Relaxed structures from a DFT study of these cases:
- an O vacancy near the interface of amorphous HfO2 on amorphous InGa3Zn2O8
- an O vacancy with added 2 F near the interface of amorphous HfO2 on amorphous InGa3Zn2O8

They can include metastable forms and reference structures, such as a clean host or a free molecule. Learned potentials proposed many of the starting structures, and made any amorphous part.

A periodic cell (F2Ga30Hf40In10O159Zn20, charge +1, net moment 1 μB), relaxed in r2SCAN:
261
Lattice="11 0 0 0 11 0 0 0 25.96" pbc="T T T"
O 6.286 8.303 0.021
Ga 0.921 4.826 0.082
Ga 1.78 9.382 0.57
O 4.301 0.004 0.671
O 1.106 1.603 0.66
O 4.495 5.719 0.718
O 0.505 8.05 0.752
O 10.249 5.833 0.915
O 3.432 8.469 0.886
Zn 4.761 1.899 1.021
In 10.084 2.488 1.34
O 7.655 10.034 1.282
O 1.822 5.478 1.613
O 7.194 5.825 1.642
Zn 7.042 7.938 1.81
In 9.747 9.793 1.804
Zn 7.27 0.852 1.852
O 0.971 10.353 1.955
O 6.289 2.606 2.095
Zn 5.703 4.574 2.059
Ga 4.484 9.787 2.099
Ga 0.508 6.748 2.194
O 8.969 7.797 2.323
O 9.334 0.878 2.433
Ga 1.635 1.272 2.355
O 3.335 2.085 2.39
In 3.463 6.767 2.429
Ga 8.896 5.601 2.499
O 8.933 3.727 2.577
O 0.699 3.055 2.67
Zn 2.634 3.882 2.794
O 5.223 8.093 2.849
O 5.774 0.023 3.069
O 1.703 7.828 3.101
O 4.276 4.952 3.389
O 3.283 10.208 3.434
Zn 7.558 2.916 3.62
O 10.581 5.862 3.556
Ga 1.461 9.609 3.727
Zn 4.168 0.979 3.856
O 10.271 9.636 3.975
O 1.177 0.709 4.139
Ga 0.212 4.189 4.067
O 8.14 6.019 4.256
In 10.09 0.803 4.518
In 9.077 7.902 4.482
Ga 6.78 10.588 4.535
O 1.949 4.441 4.666
Ga 5.422 7.853 4.718
O 7.099 8.819 4.717
O 3.507 6.986 4.859
O 8.039 0.938 4.954
O 10.235 3.001 5.089
O 6.585 3.529 5.103
Ga 3.567 5.144 5.209
O 3.667 1.933 5.379
Ga 7.21 5.165 5.548
O 1.598 9.286 5.586
O 5.858 6.384 5.715
O 5.884 0.22 6.011
In 1.893 1.18 6.097
Zn 5.046 2.903 6.227
Ga 2.777 8.053 6.165
O 9.745 7.865 6.448
O 4.599 8.685 6.384
O 10.808 0.305 6.567
Zn 0 9.296 6.694
Ga 7.472 1.107 6.79
Ga 10.433 3.376 6.869
O 4.111 4.552 6.881
Ga 4.759 10.367 7.161
O 10.539 5.132 7.326
O 7.94 5.174 7.267
O 1.041 2.618 7.355
Zn 5.677 7.2 7.422
O 3.028 10.942 7.425
O 6.317 2.316 7.59
O 9.076 2.282 7.596
Ga 9.121 6.602 7.632
O 2.057 7.428 7.733
O 8.319 10.728 7.787
Ga 9.934 0.593 8.233
O 7.416 7.631 8.236
Zn 0.942 5.881 8.292
In 7.69 3.601 8.686
O 0.385 9.814 8.67
O 5.79 10.405 8.662
Ga 4.214 4.662 8.816
O 4.565 6.643 8.903
Ga 7.456 9.403 8.87
Ga 2.196 10.302 8.944
Zn 1.781 2.655 9.046
Zn 5.47 1.534 9.202
O 3.779 2.858 9.16
O 10.208 6.902 9.217
Ga 2.871 7.375 9.479
O 6.021 4.607 9.63
O 2.38 5.458 9.621
O 3.477 9.16 9.607
O 1.956 0.763 9.986
Ga 10.718 8.685 10.028
O 9.916 0.998 10.056
O 7.186 2.038 10.09
O 8.95 9.325 10.139
In 6.332 6.636 10.213
O 8.875 4.156 10.441
O 6.438 8.818 10.498
O 1.342 7.839 10.609
Ga 9.563 5.868 10.679
Ga 4.889 9.892 10.683
O 4.856 0.716 10.816
O 1.134 3.134 10.777
Ga 8.312 0.926 11.024
Zn 0.498 0.451 11.162
In 3.315 1.989 11.225
O 8.159 6.851 11.2
Ga 1.844 4.792 11.436
Zn 7.199 3.47 11.533
O 3.548 4.017 11.704
O 10.974 5.32 11.699
Ga 7.962 8.797 11.699
O 5.053 6.698 11.869
O 0.084 9.607 11.867
In 10.25 3.151 12.021
O 7.709 10.672 12.222
O 4.538 9.384 12.398
O 8.323 2.109 12.509
Ga 4.732 5.073 12.528
Ga 1.134 8.045 12.499
O 10.94 1.297 12.821
O 2.108 6.323 12.832
O 2.769 0.921 12.922
O 6.264 4.174 12.973
Zn 5.688 8.06 13.195
O 1.27 3.724 13.329
O 10.587 7.408 13.407
O 7.588 8.237 13.388
Zn 10.343 10.413 13.464
Zn 3.456 10.224 13.623
O 9.694 4.199 13.835
Hf 0.238 5.52 13.876
Hf 7.4 0.811 14.079
Hf 1.525 1.933 14.094
O 2.104 8.624 14.059
O 4.302 5.24 14.38
Zn 8.915 7.441 14.526
O 5.708 2.037 14.669
Hf 3.169 6.915 14.705
O 8.911 10.688 14.743
Hf 5.763 4.025 15.021
O 4.898 7.945 14.968
O 0.528 10.837 15.043
O 8.433 2.152 15.346
O 6.103 10.624 15.255
O 1.654 5.654 15.371
O 3.002 2.437 15.472
O 3.304 10.573 15.521
O 7.341 5.072 15.627
O 10.065 5.968 15.624
O 0.351 2.245 15.741
Hf 9.144 4.088 15.832
Hf 9.921 0.875 16.101
Hf 4.58 1.011 16.077
O 7.918 7.897 16.131
Hf 1.562 9.482 16.117
Hf 6.136 8.872 16.407
O 2.667 7.666 16.599
O 10.977 8.147 16.666
O 5.396 3.942 17.003
Hf 1.816 3.035 17.119
O 10.951 4.145 17.066
Hf 0.688 6.255 17.064
O 5.452 7.184 17.543
O 10.084 10.412 17.494
O 5.912 1.2 17.589
Hf 9.112 8.53 17.679
O 8.446 4.293 17.777
Hf 6.825 5.639 17.779
O 3.47 1.894 17.86
O 9.491 1.855 17.884
O 4.917 9.7 17.934
O 7.468 9.721 17.87
O 2.115 10.121 17.865
O 2.172 4.852 18.018
Hf 3.654 8.084 18.425
O 1.01 1.871 18.546
O 8.224 6.883 18.641
Hf 5.25 2.844 18.767
Hf 10.09 3.647 18.899
O 10.745 5.783 18.884
O 1.62 7.539 18.977
Hf 6.343 10.915 19.192
Hf 9.979 0.419 19.255
Hf 2.63 0.533 19.27
O 6.038 4.78 19.39
O 10.111 8.475 19.5
O 3.8 6.474 19.676
O 6.885 2.089 19.766
Hf 1.739 5.635 19.913
O 4.591 0.921 19.964
O 3.195 9.437 20.081
O 0.715 10.829 20.132
O 8.283 10.802 20.124
O 8.812 4.59 20.283
Hf 9.465 6.588 20.345
O 4.147 3.437 20.386
O 0.671 3.931 20.357
O 9.779 2.107 20.465
Hf 0.952 8.816 20.5
O 6.084 9.693 20.902
O 2.343 1.641 21.049
Hf 4.696 5.29 21.132
Hf 7.6 3.203 21.251
O 0.374 6.844 21.254
O 8.043 7.64 21.332
Hf 0.517 2.234 21.52
O 2.615 5.585 21.739
Hf 4.32 9.042 21.85
Hf 8.047 9.609 21.802
O 6.597 4.847 21.942
O 10.164 9.487 21.897
Hf 4.134 1.985 21.959
O 5.248 7.144 22.013
O 2.256 8.452 22.14
O 9.153 5.512 22.293
O 6.173 2.126 22.448
O 4.21 10.945 22.505
O 8.619 2.76 22.942
O 4.212 3.947 22.855
Hf 7.129 6.615 22.872
O 0.603 0.745 22.982
Hf 1.604 6.774 23.051
O 0.35 3.296 23.183
O 7.133 8.616 23.486
O 8.529 10.743 23.473
Hf 10.581 10.193 23.728
Hf 9.603 4.264 23.95
O 3.125 1.68 23.959
O 0.3 8.227 23.953
O 4.24 8.921 24.023
Hf 6.984 2.151 24.311
O 0.287 5.742 24.438
O 5.781 5.936 24.447
O 3.075 6.348 24.392
O 8.563 6.318 24.498
Hf 3.896 10.869 24.555
O 6.04 0.29 24.663
Hf 1.196 1.957 24.686
Hf 4.08 4.44 24.735
O 1.889 10.4 25.01
F 10.383 0.787 25.116
O 7.968 3.796 25.088
Hf 7.407 9.852 25.12
O 2.286 3.773 25.321
Hf 10.161 7.322 25.336
Hf 4.595 7.426 25.343
O 5.357 2.953 25.357
O 9.43 9.254 25.465
O 10.659 3.454 25.589
Zn 7.186 5.413 25.752
F 8.065 1.26 25.875

A periodic cell (F2Ga30Hf40In10O159Zn20, charge +1, net moment 1 μB), relaxed in HSE06:
261
Lattice="11 0 0 0 11 0 0 0 25.96" pbc="T T T"
O 6.245 8.336 0.037
Ga 0.896 4.801 0.095
O 2.011 1.395 0.441
Ga 1.763 9.395 0.605
O 4.48 10.997 0.664
O 4.484 5.78 0.753
O 10.28 5.821 0.899
O 0.401 8.154 0.852
O 3.401 8.495 0.897
Zn 4.741 1.926 1.033
In 9.76 2.554 1.243
O 7.675 10.05 1.242
O 1.82 5.481 1.611
O 7.184 5.824 1.691
Zn 7.204 0.81 1.845
Zn 7.027 7.928 1.792
In 9.736 9.805 1.768
O 0.929 10.477 1.908
O 6.308 2.607 2.103
Zn 5.697 4.593 2.079
Ga 4.49 9.805 2.092
Ga 0.509 6.752 2.201
Ga 1.646 1.264 2.334
O 9.291 0.903 2.428
O 3.341 2.137 2.44
O 0.61 2.893 2.391
In 3.462 6.801 2.437
O 8.941 7.788 2.359
Ga 8.876 5.662 2.564
O 8.919 3.777 2.655
Zn 2.677 3.929 2.698
O 5.194 8.125 2.877
O 5.76 0.025 3.107
O 1.7 7.871 3.074
O 3.224 10.28 3.341
O 4.268 4.988 3.39
O 10.61 5.787 3.505
Zn 7.531 2.884 3.663
Ga 1.429 9.65 3.716
Zn 4.149 0.994 3.877
Ga 0.178 4.058 3.871
O 10.274 9.657 3.92
O 1.171 0.732 4.145
O 8.192 6.061 4.327
In 10.082 0.8 4.489
O 1.91 4.32 4.519
In 9.046 7.973 4.507
Ga 6.772 10.614 4.563
Ga 5.416 7.87 4.729
O 7.09 8.85 4.721
O 3.449 6.95 4.872
O 8.033 0.962 4.958
O 10.281 2.954 5.031
O 6.565 3.58 5.111
Ga 3.466 5.108 5.168
O 3.671 1.902 5.43
Ga 7.203 5.2 5.571
O 1.584 9.289 5.559
O 5.861 6.423 5.724
O 5.884 0.239 6.029
In 1.874 1.189 6.102
Zn 5.031 2.939 6.243
Ga 2.755 8.056 6.151
O 4.57 8.711 6.337
O 9.744 7.901 6.446
O 10.787 0.309 6.558
Zn 0.025 9.308 6.73
Ga 7.463 1.136 6.797
Ga 10.44 3.404 6.807
O 4.032 4.566 6.844
Ga 4.741 10.38 7.154
O 1.015 2.614 7.349
O 7.946 5.193 7.277
O 10.545 5.151 7.279
Zn 5.666 7.235 7.428
O 3.004 10.93 7.415
O 6.319 2.345 7.593
O 9.073 2.328 7.562
Ga 9.119 6.624 7.619
O 2.04 7.454 7.723
O 8.302 10.77 7.798
Ga 9.912 0.648 8.206
O 7.414 7.662 8.209
Zn 0.919 5.909 8.283
O 5.778 10.397 8.643
In 7.684 3.626 8.696
O 0.404 9.813 8.68
Ga 4.189 4.688 8.791
O 4.544 6.672 8.893
Ga 7.451 9.416 8.862
Zn 1.777 2.669 9.038
Ga 2.199 10.32 8.956
O 3.769 2.884 9.144
Zn 5.475 1.56 9.204
O 10.196 6.899 9.206
Ga 2.852 7.394 9.463
O 6 4.65 9.562
O 2.373 5.469 9.595
O 3.462 9.172 9.626
O 1.955 0.786 9.985
O 9.906 1.003 10.031
Ga 10.717 8.694 10.026
O 7.183 2.068 10.098
O 8.946 9.325 10.128
In 6.312 6.643 10.21
O 8.864 4.167 10.443
O 6.43 8.822 10.482
O 1.332 7.83 10.6
Ga 9.554 5.872 10.677
Ga 4.885 9.896 10.688
O 4.834 0.717 10.784
O 1.117 3.157 10.765
Ga 8.311 0.942 11.011
Zn 0.483 0.46 11.145
In 3.318 2.001 11.212
O 8.145 6.86 11.165
Ga 1.84 4.811 11.412
Zn 7.256 3.479 11.583
O 3.534 4.024 11.681
O 10.973 5.335 11.685
Ga 7.951 8.809 11.679
O 0.093 9.606 11.844
O 5.077 6.678 11.879
In 10.288 3.147 12.034
O 7.691 10.689 12.197
O 4.554 9.394 12.403
O 8.375 2.099 12.499
Ga 4.722 5.058 12.527
Ga 1.137 8.039 12.49
O 10.996 1.298 12.829
O 2.107 6.324 12.813
O 2.819 0.952 12.922
O 6.217 4.114 12.979
Zn 5.698 8.059 13.199
O 1.278 3.731 13.331
O 10.594 7.418 13.402
O 7.603 8.244 13.364
Zn 10.383 10.412 13.46
Zn 3.455 10.225 13.624
O 9.702 4.206 13.796
Hf 0.244 5.529 13.859
O 2.113 8.615 14.05
Hf 7.417 0.794 14.08
Hf 1.581 1.956 14.097
O 4.285 5.235 14.367
Zn 8.919 7.464 14.527
O 5.739 2.016 14.705
Hf 3.175 6.918 14.704
O 8.921 10.674 14.721
Hf 5.714 4.003 15.042
O 4.914 7.929 14.971
O 0.517 10.765 15.053
O 8.486 2.129 15.32
O 6.122 10.606 15.263
O 1.652 5.675 15.35
O 3.057 2.461 15.483
O 3.285 10.584 15.521
O 7.306 5.046 15.587
O 10.066 5.949 15.6
O 0.439 2.161 15.763
Hf 9.114 4.09 15.787
Hf 9.948 0.84 16.089
Hf 4.609 0.97 16.099
Hf 1.568 9.441 16.133
O 7.944 7.87 16.155
Hf 6.158 8.846 16.422
O 2.691 7.658 16.598
O 10.987 8.101 16.704
O 5.4 3.952 17.033
O 10.951 4.108 17.027
Hf 1.837 2.987 17.138
Hf 0.669 6.193 17.056
O 10.085 10.373 17.487
O 5.949 1.2 17.6
O 5.476 7.183 17.558
O 8.442 4.274 17.704
Hf 9.125 8.48 17.73
Hf 6.838 5.614 17.793
O 9.521 1.827 17.862
O 3.495 1.852 17.861
O 4.927 9.712 17.906
O 7.478 9.677 17.892
O 2.152 10.049 17.885
O 2.16 4.83 17.999
Hf 3.663 8.086 18.431
O 1.049 1.788 18.552
O 8.232 6.835 18.681
Hf 5.272 2.826 18.782
Hf 10.064 3.639 18.869
O 10.753 5.762 18.895
O 1.645 7.526 19.013
Hf 10.03 0.406 19.231
Hf 6.383 10.91 19.19
Hf 2.67 0.476 19.272
O 6.095 4.738 19.422
O 10.11 8.426 19.546
O 3.82 6.438 19.648
O 6.901 2.086 19.793
Hf 1.764 5.623 19.903
O 4.624 0.919 19.964
O 3.264 9.422 20.096
O 0.743 10.784 20.14
O 8.33 10.789 20.111
O 8.864 4.519 20.242
O 0.719 3.9 20.313
O 9.845 2.074 20.426
O 4.16 3.446 20.387
Hf 9.451 6.489 20.424
Hf 0.929 8.781 20.515
O 6.121 9.7 20.886
O 2.379 1.576 21.049
Hf 4.713 5.317 21.144
Hf 7.595 3.285 21.225
O 0.376 6.796 21.281
O 8.057 7.646 21.345
Hf 0.569 2.232 21.447
O 2.634 5.606 21.736
Hf 8.076 9.605 21.779
Hf 4.176 1.987 21.934
Hf 4.367 9.049 21.864
O 10.207 9.46 21.941
O 6.604 4.902 21.964
O 5.245 7.164 22.024
O 2.269 8.448 22.141
O 6.185 2.188 22.481
O 9.101 5.627 22.502
O 4.323 10.958 22.535
O 4.22 3.968 22.848
O 8.635 2.768 22.903
Hf 7.194 6.642 22.933
O 0.553 0.795 23.02
Hf 1.609 6.787 23.045
O 0.419 3.335 23.115
O 7.06 8.691 23.424
O 8.591 10.735 23.489
Hf 9.676 4.279 23.824
Hf 10.585 10.189 23.756
O 3.153 1.699 23.86
O 0.359 8.251 24.02
O 4.221 8.976 24.064
Hf 7.017 2.238 24.299
O 3.064 6.354 24.405
O 0.267 5.737 24.455
O 5.752 5.946 24.47
Hf 1.243 1.992 24.584
Hf 3.98 10.93 24.567
O 6.163 0.362 24.686
Hf 4.097 4.471 24.707
O 8.404 6.672 24.722
O 8.055 3.914 25.037
Hf 7.426 9.817 25.084
O 1.961 10.445 25.068
O 2.298 3.784 25.337
Hf 4.575 7.444 25.346
F 10.652 0.747 25.377
O 5.378 3 25.371
Hf 10.163 7.325 25.358
O 9.458 9.307 25.464
O 10.751 3.326 25.598
Zn 7.214 5.483 25.773
F 8.192 1.474 25.925

A periodic cell (F2Ga30Hf40In10O159Zn20), relaxed in HSE06:
261
Lattice="11 0 0 0 11 0 0 0 25.96" pbc="T T T"
O 6.327 8.301 0.004
Ga 0.927 4.793 0.137
O 1.94 1.396 0.44
Ga 1.769 9.346 0.536
O 4.451 10.986 0.634
O 4.492 5.758 0.743
O 0.596 7.937 0.715
O 10.258 5.769 0.945
O 3.455 8.487 0.882
Zn 4.636 1.925 1.009
In 9.606 2.683 1.174
O 7.625 10.018 1.293
O 1.836 5.45 1.663
O 7.179 5.836 1.7
Zn 7.154 0.81 1.839
Zn 7.052 7.934 1.788
In 9.704 9.876 1.763
O 0.875 10.367 1.855
O 6.276 2.608 2.072
Zn 5.677 4.603 2.08
Ga 4.483 9.799 2.072
Ga 1.591 1.339 2.211
Ga 0.505 6.73 2.209
O 8.999 7.796 2.339
O 9.24 0.977 2.364
O 0.534 2.947 2.39
In 3.451 6.814 2.414
O 3.334 2.148 2.479
Ga 8.874 5.677 2.578
O 8.86 3.801 2.714
Zn 2.68 3.924 2.742
O 5.204 8.118 2.866
O 5.731 0.033 3.106
O 1.675 7.866 3.085
O 3.23 10.237 3.344
O 4.266 5.019 3.405
O 10.601 5.803 3.545
Zn 7.458 2.879 3.659
Ga 1.424 9.672 3.657
Zn 4.089 0.974 3.867
Ga 0.176 4.073 3.87
O 10.199 9.724 3.923
O 1.153 0.743 4.05
O 8.163 6.109 4.328
In 10.063 0.862 4.42
In 9.037 8.008 4.489
O 1.907 4.325 4.558
Ga 6.76 10.633 4.55
Ga 5.403 7.884 4.715
O 7.076 8.87 4.723
O 8.015 0.998 4.936
O 3.437 6.983 4.875
O 10.29 2.965 5.041
O 6.527 3.606 5.119
Ga 3.459 5.146 5.174
O 3.658 1.856 5.458
O 1.56 9.336 5.525
Ga 7.183 5.225 5.562
O 5.839 6.444 5.731
O 5.895 0.256 6.032
In 1.83 1.17 6.057
Ga 2.737 8.11 6.127
Zn 5 2.941 6.241
O 4.559 8.743 6.329
O 9.74 7.916 6.434
O 10.769 0.333 6.526
Zn -0.001 9.344 6.692
Ga 7.465 1.161 6.783
Ga 10.447 3.414 6.809
O 4.019 4.578 6.848
Ga 4.729 10.415 7.142
O 7.944 5.211 7.265
O 10.545 5.159 7.285
O 1.004 2.594 7.352
Zn 5.652 7.283 7.42
O 2.983 10.933 7.404
O 9.067 2.346 7.559
O 6.314 2.362 7.589
Ga 9.117 6.639 7.603
O 2.039 7.49 7.708
O 8.301 10.793 7.793
Ga 9.918 0.668 8.192
O 7.407 7.684 8.204
Zn 0.924 5.94 8.262
O 5.766 10.413 8.637
In 7.679 3.645 8.686
O 0.392 9.839 8.664
Ga 4.191 4.707 8.782
O 4.544 6.699 8.891
Ga 7.447 9.441 8.852
Ga 2.191 10.334 8.948
Zn 1.79 2.673 9.025
O 3.774 2.901 9.144
Zn 5.482 1.574 9.201
O 10.194 6.92 9.193
Ga 2.852 7.417 9.449
O 6 4.673 9.551
O 2.374 5.492 9.58
O 3.454 9.193 9.635
O 1.961 0.797 9.986
O 9.913 1.021 10.023
Ga 10.714 8.712 10.01
O 7.19 2.084 10.097
O 8.946 9.348 10.12
In 6.317 6.665 10.197
O 8.866 4.184 10.432
O 6.434 8.845 10.477
O 1.327 7.847 10.587
Ga 9.559 5.887 10.665
Ga 4.886 9.916 10.684
O 4.838 0.737 10.783
O 1.131 3.174 10.757
Ga 8.32 0.957 11.008
Zn 0.485 0.47 11.139
In 3.321 2.022 11.209
O 8.152 6.878 11.151
Ga 1.848 4.835 11.398
Zn 7.276 3.491 11.585
O 3.541 4.048 11.671
O 10.979 5.349 11.675
Ga 7.958 8.826 11.672
O 0.094 9.62 11.839
O 5.099 6.691 11.88
In 10.306 3.158 12.031
O 7.702 10.706 12.198
O 4.571 9.413 12.402
O 8.399 2.112 12.495
Ga 4.737 5.07 12.523
Ga 1.143 8.054 12.482
O 0.017 1.307 12.828
O 2.113 6.339 12.797
O 2.835 0.97 12.923
O 6.219 4.11 12.972
Zn 5.714 8.076 13.202
O 1.288 3.745 13.328
O 10.605 7.434 13.399
O 7.62 8.257 13.357
Zn 10.404 10.425 13.468
Zn 3.472 10.241 13.627
O 9.713 4.219 13.785
Hf 0.252 5.544 13.855
O 2.13 8.628 14.036
Hf 7.436 0.796 14.092
Hf 1.598 1.974 14.098
O 4.295 5.245 14.361
Zn 8.937 7.488 14.531
O 5.76 2.016 14.708
Hf 3.19 6.931 14.696
O 8.942 10.678 14.73
Hf 5.718 4.006 15.044
O 4.928 7.941 14.969
O 0.529 10.761 15.066
O 8.511 2.129 15.326
O 1.662 5.692 15.339
O 6.147 10.609 15.276
O 3.073 2.472 15.484
O 3.31 10.595 15.522
O 7.311 5.048 15.576
O 10.079 5.955 15.596
O 0.455 2.156 15.761
Hf 9.127 4.1 15.782
Hf 9.965 0.838 16.111
Hf 4.63 0.98 16.112
Hf 1.589 9.441 16.141
O 7.964 7.89 16.154
Hf 6.173 8.844 16.442
O 2.71 7.66 16.588
O 0.006 8.104 16.706
O 5.415 3.915 17.026
O 10.965 4.103 17.019
Hf 1.851 2.982 17.144
Hf 0.69 6.195 17.063
O 5.488 7.163 17.543
O 10.094 10.372 17.51
O 5.962 1.172 17.621
O 8.452 4.261 17.685
Hf 9.143 8.476 17.748
Hf 6.853 5.603 17.797
O 3.511 1.85 17.869
O 9.529 1.816 17.889
O 4.948 9.684 17.934
O 7.488 9.661 17.921
O 2.184 10.052 17.878
O 2.179 4.83 17.988
Hf 3.672 8.071 18.438
O 1.054 1.769 18.53
O 8.242 6.821 18.673
Hf 5.291 2.81 18.797
Hf 10.078 3.624 18.871
O 10.757 5.747 18.882
O 1.653 7.505 18.993
Hf 6.403 10.895 19.233
Hf 10.059 0.402 19.263
Hf 2.674 0.475 19.289
O 6.083 4.739 19.408
O 10.128 8.402 19.552
O 3.833 6.438 19.666
O 6.916 2.065 19.812
Hf 1.776 5.609 19.907
O 4.631 0.896 19.978
O 3.266 9.391 20.098
O 0.782 10.754 20.116
O 8.358 10.774 20.13
O 8.846 4.487 20.208
O 0.726 3.889 20.287
O 4.18 3.424 20.392
Hf 9.472 6.448 20.424
O 9.857 2.066 20.478
Hf 0.949 8.761 20.531
O 6.159 9.695 20.946
O 2.37 1.605 21.046
Hf 4.733 5.293 21.15
Hf 7.632 3.244 21.264
O 0.402 6.765 21.264
O 8.09 7.619 21.333
Hf 0.568 2.269 21.526
O 2.644 5.571 21.736
Hf 8.158 9.573 21.804
Hf 4.383 9.01 21.865
O 10.275 9.492 21.915
Hf 4.175 1.959 21.953
O 6.627 4.859 21.959
O 5.304 7.131 22.028
O 2.281 8.408 22.157
O 9.141 5.574 22.442
O 6.194 2.137 22.482
O 4.234 10.917 22.513
O 4.246 3.95 22.841
Hf 7.256 6.588 22.924
O 0.588 0.818 23.045
O 8.582 2.816 23.006
O 0.361 3.399 23.133
Hf 1.611 6.744 23.059
O 7.252 8.6 23.495
O 8.657 10.696 23.504
Hf 10.682 10.179 23.778
O 3.176 1.685 23.881
Hf 9.664 4.316 23.922
O 0.239 8.158 23.927
O 4.345 8.929 24.026
Hf 6.986 2.162 24.334
O 3.128 6.371 24.367
O 0.309 5.722 24.506
O 5.823 5.897 24.484
Hf 3.885 10.859 24.55
O 6.113 0.3 24.614
Hf 1.282 2.005 24.703
Hf 4.117 4.472 24.696
O 8.518 6.322 24.693
O 1.928 10.171 24.877
Hf 7.456 9.852 25.102
O 8.169 3.682 25.334
O 2.323 3.847 25.294
Hf 4.645 7.425 25.338
F 10.633 0.701 25.351
O 5.387 2.986 25.37
Hf 10.164 7.295 25.376
O 9.491 9.264 25.546
O 10.795 3.329 25.62
F 8.136 1.174 25.829
Zn 7.226 5.329 25.812
